Relaxed surfaces of CaAu2Zn3 (P6/mmm)

Miller indices refer to the conventional cell with roughly a = 5.4 Å, c = 4.4 Å. A slab's termination, or an adsorbate's site, needn't be the most stable one. Unless it was free, the lattice is the bulk crystal's, which may come from another functional.

A (10-10) slab (6 Au, 3 Ca and 9 Zn atoms), relaxed in r2SCAN with the first 6 atoms held:
18
Lattice="4.3478 0 0 0 5.4024 0 0 0 27.4963" pbc="T T F"
Au 0 2.701 12.189
Zn 2.174 1.351 12.968
Zn 2.174 4.052 12.968
Au 0 0 13.748
Zn 2.174 0 15.308
Ca 0 2.701 15.308
Au 0 0 7.839
Zn 2.174 1.339 8.262
Zn 2.174 4.064 8.262
Au 0 2.701 8.978
Zn 2.174 2.701 10.615
Ca 0 0 10.7
Au 0 0 16.854
Zn 2.174 1.347 17.61
Zn 2.174 4.056 17.61
Au 0 2.701 18.523
Ca 0 0 19.877
Zn 2.174 2.701 19.927

A (10-10) slab (12 Au, 6 Ca and 18 Zn atoms), relaxed in r2SCAN with the first 14 atoms held:
36
Lattice="6.9346 0 0 1.4828 6.7742 0 0 0 29.0558" pbc="T T F"
Au 2.104 1.694 12.189
Au 6.313 5.081 12.189
Zn 4.519 0.847 12.968
Zn 6.624 2.54 12.968
Zn 1.794 4.234 12.968
Zn 3.898 5.927 12.968
Au 0 0 13.748
Au 4.209 3.387 13.748
Ca 2.104 1.694 15.308
Zn 5.572 1.694 15.308
Zn 2.846 5.081 15.308
Ca 6.313 5.081 15.308
Au 0 0 16.867
Au 4.209 3.387 16.867
Au 0.002 0.001 7.851
Zn 4.559 0.867 8.385
Zn 6.588 2.51 8.379
Zn 1.822 4.269 8.385
Zn 3.86 5.899 8.379
Au 2.192 1.764 8.973
Au 6.222 5.008 8.989
Ca 4.205 3.384 10.584
Zn 7.675 3.388 10.642
Zn 4.951 6.773 10.642
Ca 0.001 0.001 10.7
Zn 4.55 0.822 17.681
Zn 6.595 2.563 17.682
Zn 1.776 4.269 17.681
Zn 3.914 5.894 17.682
Au 2.106 1.695 18.232
Au 6.312 5.079 18.635
Ca 0.032 0.026 19.932
Ca 4.175 3.36 19.932
Zn 7.66 3.415 20.048
Zn 4.974 6.753 20.048
Au 2.103 1.692 21.271

A (11-21) slab (20 Au, 10 Ca and 30 Zn atoms), relaxed in r2SCAN:
60
Lattice="6.9346 0 0 -1.2431 13.8134 0 0 0 26.4921" pbc="T T F"
Zn 6.651 0.26 7.87
Zn 3.312 12.922 8.634
Au 2.168 0.233 8.67
Zn 0.65 2.471 8.664
Ca 4.253 2.503 8.66
Au 6.304 4.856 8.679
Zn 3.994 6.051 8.688
Au 1.454 7.104 8.687
Zn 0.027 9.274 8.657
Ca 3.56 9.376 8.683
Au 5.658 11.604 8.662
Zn 1.784 4.705 9.73
Zn 1.154 11.627 9.722
Au 2.109 2.341 10.945
Zn 6.596 3.444 10.946
Zn 2.848 6.931 10.933
Ca 6.286 6.929 10.923
Zn 5.981 10.353 10.948
Ca 0.002 0.004 10.989
Zn 3.498 0.036 10.956
Au 4.16 4.584 10.974
Au 1.489 9.265 10.983
Au 3.546 11.515 10.958
Zn 4.515 2.209 12.117
Zn 3.901 9.112 12.091
Zn 2.411 0.958 13.236
Ca 2.104 4.415 13.246
Zn 5.572 4.415 13.246
Au 4.208 6.716 13.237
Au -0.627 9.013 13.233
Ca 1.483 11.322 13.246
Zn 4.95 11.322 13.246
Au 0.001 2.115 13.255
Zn 1.797 7.872 13.256
Au 3.592 13.63 13.259
Zn -0.307 6.621 14.375
Zn -0.936 13.531 14.401
Au 0.049 4.247 15.518
Zn 4.547 5.386 15.546
Au 2.099 6.489 15.547
Zn 0.711 8.795 15.536
Ca 4.207 8.826 15.503
Au -0.58 11.129 15.534
Zn 3.919 12.29 15.544
Au 1.477 13.379 15.509
Zn 1.361 1.899 15.559
Ca 4.857 1.901 15.569
Zn 2.425 4.125 16.763
Zn 1.812 11.016 16.77
Au 2.755 1.726 17.805
Zn 0.215 2.78 17.805
Au 4.84 3.974 17.814
Ca -0.045 6.327 17.832
Zn 3.559 6.359 17.828
Au 2.041 8.598 17.822
Au 4.242 11.039 17.83
Ca -0.595 13.268 17.81
Zn 2.939 13.369 17.836
Zn -0.346 9.722 17.858
Zn 4.492 8.57 18.622

A (11-20) slab (10 Au, 5 Ca and 15 Zn atoms), relaxed in r2SCAN with the first 12 atoms held:
30
Lattice="4.3478 0 0 0 9.3572 0 0 0 27.1753" pbc="T T F"
Ca 0 0 11.562
Au 0 3.119 11.562
Zn 2.174 4.679 11.562
Au 0 6.238 11.562
Zn 2.174 2.339 12.912
Zn 2.174 7.018 12.912
Zn 2.174 0 14.263
Au 0 1.56 14.263
Ca 0 4.679 14.263
Au 0 7.798 14.263
Zn 2.174 2.339 15.614
Zn 2.174 7.018 15.614
Zn 2.174 2.547 7.752
Zn 2.174 6.81 7.752
Au 0 1.566 8.768
Ca 0 4.679 8.84
Au 0 7.792 8.768
Zn 2.174 0 8.924
Zn 2.174 2.251 10.306
Zn 2.174 7.106 10.306
Ca 0 0 16.904
Au 0 3.122 16.905
Au 0 6.236 16.905
Zn 2.174 4.679 17.053
Zn 2.174 2.501 18.53
Zn 2.174 6.856 18.53
Au 0 1.48 19.501
Ca 0 4.679 19.529
Au 0 7.878 19.501
Zn 2.174 0 19.64

A (20-21) slab (20 Au, 10 Ca and 30 Zn atoms), relaxed in r2SCAN:
60
Lattice="10.2371 0 0 -2.851 10.4218 0 0 0 25.3202" pbc="T T F"
Ca 7.304 10.394 7.711
Au 3.69 3.792 8.322
Au 2.232 9.016 8.285
Zn 1.218 2.932 8.514
Zn -0.316 8.492 8.504
Zn 6.909 0.536 8.597
Zn 6.228 3.008 8.621
Zn 5.446 5.78 8.618
Zn 4.778 8.259 8.585
Au 8.804 2.42 8.822
Au 7.369 7.6 8.826
Ca 3.676 0.994 9.51
Ca 2.239 6.221 9.502
Au 7.434 4.84 10.137
Au 5.911 10.009 10.33
Zn 0.411 1.495 10.568
Zn -0.319 4.092 10.569
Zn -1.051 6.741 10.576
Zn -1.739 9.34 10.565
Zn 3.37 9.327 10.642
Zn 4.875 4.136 10.654
Au 2.234 3.438 11.001
Au 0.8 8.599 11.025
Ca 7.381 2.044 11.61
Ca 5.958 7.206 11.622
Au 2.271 0.625 12.275
Au 0.827 5.823 12.25
Zn 4.108 2.546 12.658
Zn 3.401 5.131 12.66
Zn 8.52 5.131 12.66
Zn 2.694 7.716 12.662
Zn 1.976 10.342 12.66
Zn 7.094 10.342 12.66
Au 4.531 9.638 13.045
Au 5.976 4.439 13.07
Ca 0.845 3.056 13.698
Ca -0.578 8.218 13.711
Au 6.003 1.663 14.296
Au 4.568 6.825 14.32
Zn 3.433 0.935 14.678
Zn 7.854 3.521 14.744
Zn 1.928 6.127 14.666
Zn 8.542 0.922 14.756
Zn 7.122 6.171 14.752
Zn 6.392 8.767 14.753
Au 0.892 0.253 14.991
Au -0.632 5.422 15.183
Ca 4.563 4.041 15.818
Ca 3.126 9.268 15.81
Au -0.566 2.662 16.494
Au -2.002 7.842 16.498
Zn 2.025 2.003 16.736
Zn 1.356 4.482 16.702
Zn 0.575 7.254 16.699
Zn -0.106 9.726 16.723
Zn 7.119 1.77 16.817
Zn 5.584 7.33 16.807
Au 4.571 1.246 17.035
Au 3.113 6.47 16.998
Ca 6.884 10.291 17.609

A (30-31) slab (28 Au, 14 Ca and 42 Zn atoms), relaxed in r2SCAN:
84
Lattice="10.8047 0 0 2.7012 13.857 0 0 0 25.2957" pbc="T T F"
Zn 10.816 11.622 7.622
Ca 0.015 0.013 8.344
Ca 5.391 0.013 8.348
Zn 4.096 6.818 8.328
Zn 6.699 6.824 8.33
Zn 9.507 6.86 8.348
Zn 12.106 6.858 8.339
Au 2.688 4.603 8.353
Au 8.112 4.624 8.376
Au 10.801 9.125 8.386
Au 5.4 9.062 8.527
Zn 2.684 2.067 8.893
Zn 8.095 2.116 8.933
Au 5.403 13.342 9.535
Au 10.809 13.407 9.512
Au 2.72 8.748 9.65
Au 8.086 8.752 9.648
Zn 4.083 11.058 9.611
Zn 6.717 11.056 9.619
Ca 5.396 4.032 9.662
Ca 10.808 4.032 9.663
Zn 9.464 10.998 9.796
Zn 12.148 10.992 9.795
Zn 2.7 6.182 10.505
Zn 8.097 6.186 10.515
Zn 1.35 1.241 11.108
Zn 4.053 1.244 11.106
Zn 6.757 1.225 11.143
Zn 9.445 1.222 11.151
Au 2.702 3.558 11.211
Au 8.104 3.554 11.245
Ca 10.806 8.201 11.205
Au 2.725 12.779 11.164
Au 8.081 12.779 11.167
Ca 5.401 8.18 11.255
Zn 2.712 10.22 11.943
Zn 8.078 10.223 11.938
Au 5.406 3.027 12.585
Au 10.801 3.02 12.585
Zn 1.352 5.346 12.643
Zn 4.052 5.349 12.648
Zn 9.454 5.349 12.648
Ca 5.402 12.277 12.648
Ca 10.805 12.277 12.648
Zn 6.752 5.351 12.653
Au 2.698 7.671 12.71
Au 8.107 7.678 12.71
Zn 5.392 0.478 13.353
Zn 10.83 0.475 13.358
Ca 2.703 2.518 14.041
Ca 8.103 2.497 14.09
Au 5.402 7.14 14.085
Au 10.804 7.144 14.051
Zn 9.463 9.476 14.145
Au 2.724 11.775 14.129
Au 8.08 11.776 14.131
Zn 4.051 9.454 14.19
Zn 6.754 9.457 14.188
Zn 12.151 9.473 14.153
Zn 5.404 4.516 14.791
Zn 10.811 4.512 14.78
Zn 9.461 13.562 15.501
Zn 12.145 13.557 15.5
Au 5.384 1.95 15.646
Au 10.822 1.946 15.648
Ca 2.708 6.666 15.633
Ca 8.1 6.665 15.632
Zn 4.088 13.499 15.677
Zn 6.722 13.496 15.685
Au 10.8 11.147 15.784
Au 5.402 11.212 15.76
Zn 5.419 8.631 16.403
Zn 10.813 8.582 16.363
Au 2.703 1.636 16.769
Au 8.107 1.572 16.91
Zn 9.402 3.838 16.948
Au 5.415 6.095 16.943
Au 10.797 6.074 16.92
Ca 2.713 10.685 16.947
Zn 6.803 3.84 16.957
Zn 1.404 3.873 16.965
Zn 4.008 3.879 16.968
Ca 8.089 10.684 16.951
Zn 10.793 12.933 17.674

A (21-31) slab (28 Au, 14 Ca and 42 Zn atoms), relaxed in r2SCAN:
84
Lattice="10.2371 0 0 -4.5351 13.1068 0 0 0 26.4863" pbc="T T F"
Zn -0.588 2.385 7.741
Au 7.911 4.315 7.937
Au 5.655 10.958 7.996
Zn 5.437 5.04 8.34
Zn 3.148 11.581 8.337
Ca 6.513 1.589 8.372
Zn 0.272 4.936 8.435
Ca 4.238 8.179 8.406
Zn -2.025 11.416 8.475
Au 2.841 5.464 8.826
Au 0.554 11.993 8.838
Zn 3.2 0.697 9.155
Zn 0.948 7.285 9.163
Au 1.473 2.667 9.3
Au -0.802 9.263 9.391
Ca 10.21 0.042 9.941
Zn 3.939 3.285 9.939
Ca -2.269 6.58 9.92
Zn 6.881 9.653 9.873
Zn 1.697 9.835 9.906
Zn -1.094 3.355 10.106
Au 6.499 3.809 10.573
Au 4.23 10.367 10.584
Zn 4.678 5.774 10.757
Zn 2.406 12.324 10.779
Au 5.101 1.146 11.072
Au 2.831 7.7 11.095
Zn 5.433 8.207 11.534
Zn 2.531 1.662 11.59
Zn 7.684 1.655 11.594
Ca 1.435 4.942 11.588
Zn 0.262 8.16 11.58
Ca -0.843 11.504 11.588
Au -0.003 2.22 12.209
Au -2.286 8.774 12.189
Zn 6.122 10.694 12.39
Zn 8.36 4.153 12.472
Au 6.53 6.074 12.684
Au 4.278 12.613 12.7
Zn 1.134 0.063 13.243
Zn 6.252 0.063 13.243
Ca 5.114 3.338 13.238
Zn -1.134 6.617 13.243
Zn 3.985 6.617 13.243
Ca 2.855 9.896 13.248
Au 3.691 0.62 13.787
Au 1.439 7.16 13.802
Zn -0.39 9.081 14.014
Zn 1.847 2.539 14.096
Au 0.018 4.46 14.297
Au -2.265 11.014 14.277
Ca 8.812 1.729 14.899
Zn 7.708 5.074 14.906
Ca 6.534 8.291 14.898
Zn 0.286 11.578 14.893
Zn 5.438 11.572 14.896
Zn 2.537 5.026 14.952
Au 5.139 5.533 15.391
Au 2.868 12.088 15.414
Zn 5.563 0.91 15.708
Zn 3.291 7.46 15.729
Au 3.74 2.867 15.902
Au 1.47 9.425 15.913
Zn -1.174 9.879 16.38
Ca 2.295 0.085 16.545
Zn 4.031 9.949 16.548
Zn 6.272 3.398 16.58
Zn 1.089 3.581 16.614
Ca 0.001 6.654 16.566
Au 8.772 3.971 17.095
Au 6.497 10.567 17.186
Zn 7.022 5.949 17.323
Zn 4.769 12.537 17.332
Au 7.415 1.241 17.648
Au 5.129 7.77 17.661
Zn -0.242 1.818 18.012
Zn 4.821 1.653 18.149
Ca 3.731 5.054 18.08
Zn 2.532 8.194 18.147
Zn -2.539 8.298 18.051
Ca 1.457 11.644 18.115
Au 2.315 2.276 18.491
Au 0.059 8.919 18.549
Zn -1.679 10.849 18.746

A (21-30) slab (12 Au, 6 Ca and 18 Zn atoms), relaxed in r2SCAN with the first 14 atoms held:
36
Lattice="4.3478 0 0 0 14.2933 0 0 0 25.6301" pbc="T T F"
Zn 2.174 3.063 11.047
Ca 0 10.21 11.047
Au 0 7.147 11.636
Zn 2.174 5.615 11.931
Zn 2.174 12.762 11.931
Au 0 4.084 12.226
Ca 0 1.021 12.815
Zn 2.174 8.168 12.815
Au 0 12.251 13.404
Zn 2.174 3.573 13.699
Zn 2.174 10.72 13.699
Au 0 9.189 13.994
Ca 0 6.126 14.583
Zn 2.174 13.272 14.583
Ca 0 14.27 7.699
Au 0 11.172 8.236
Zn 2.174 2.322 8.396
Zn 2.174 9.686 8.388
Au 0 8.267 8.808
Zn 2.174 12.329 9.087
Ca 0 5.11 9.322
Au 0 2.115 9.799
Zn 2.174 7.471 9.982
Zn 2.174 0.482 10.263
Au 0 13.266 10.501
Au 0 3.003 15.242
Zn 2.174 1.502 15.388
Zn 2.174 8.565 15.397
Au 0 0.008 15.885
Zn 2.174 4.071 16.376
Ca 0 11.245 16.379
Au 0 8.198 17.041
Zn 2.174 13.576 17.104
Zn 2.174 6.611 17.249
Au 0 5.201 17.277
Zn 2.174 9.331 17.852

A (10-11) slab (20 Au, 10 Ca and 30 Zn atoms), relaxed in r2SCAN:
60
Lattice="6.9346 0 0 2.7259 9.9514 0 0 0 30.9444" pbc="T T F"
Zn 4.597 1.942 7.697
Au 6.918 2.923 8.089
Au 4.882 7.858 8.264
Zn 3.406 0.03 9.04
Zn 2.356 2.393 9.048
Ca 4.808 4.926 9.019
Ca 9.644 9.93 9.024
Zn 8.182 4.984 9.123
Zn 7.264 7.361 9.095
Au 2.732 6.978 10.004
Au 4.768 2.013 10.323
Zn 7.259 3.011 10.72
Zn 5.092 8.106 10.801
Au 2.734 4.069 11.178
Au 7.539 9.053 11.164
Ca 7.537 6.12 12.234
Ca 2.662 1.117 12.293
Zn 6.204 1.105 12.324
Zn 5.154 3.698 12.299
Zn 4.025 6.124 12.272
Zn 2.956 8.548 12.287
Au 7.546 3.187 13.355
Au 5.41 8.146 13.391
Zn 3.014 4.221 13.865
Zn 7.834 9.166 13.861
Au 0.61 0.239 14.431
Au 5.446 5.247 14.41
Zn 1.985 2.306 15.472
Ca 5.452 2.306 15.472
Zn 7.851 4.771 15.475
Ca 3.347 7.281 15.472
Zn 6.815 7.281 15.472
Zn 5.778 9.792 15.47
Au 3.359 4.372 16.513
Au 8.184 9.316 16.534
Zn 0.955 0.391 17.08
Zn 5.796 5.397 17.084
Au 3.358 1.424 17.59
Au 8.219 6.417 17.554
Zn 5.749 0.914 18.646
Zn 4.7 3.507 18.62
Ca 1.307 3.494 18.652
Zn 3.739 6.015 18.657
Zn 2.67 8.439 18.673
Ca 6.093 8.443 18.71
Au 1.235 0.542 19.767
Au 6.09 5.51 19.78
Zn 8.538 6.456 20.143
Zn 3.645 1.6 20.225
Au 6.136 2.598 20.621
Au 3.963 7.585 20.94
Zn 6.366 7.201 21.85
Zn 5.447 9.579 21.822
Zn 1.613 2.219 21.896
Ca 3.986 4.633 21.921
Zn 7.498 4.581 21.905
Ca 8.822 9.637 21.925
Au 8.747 6.705 22.681
Au 3.986 1.688 22.855
Zn 6.307 2.669 23.247
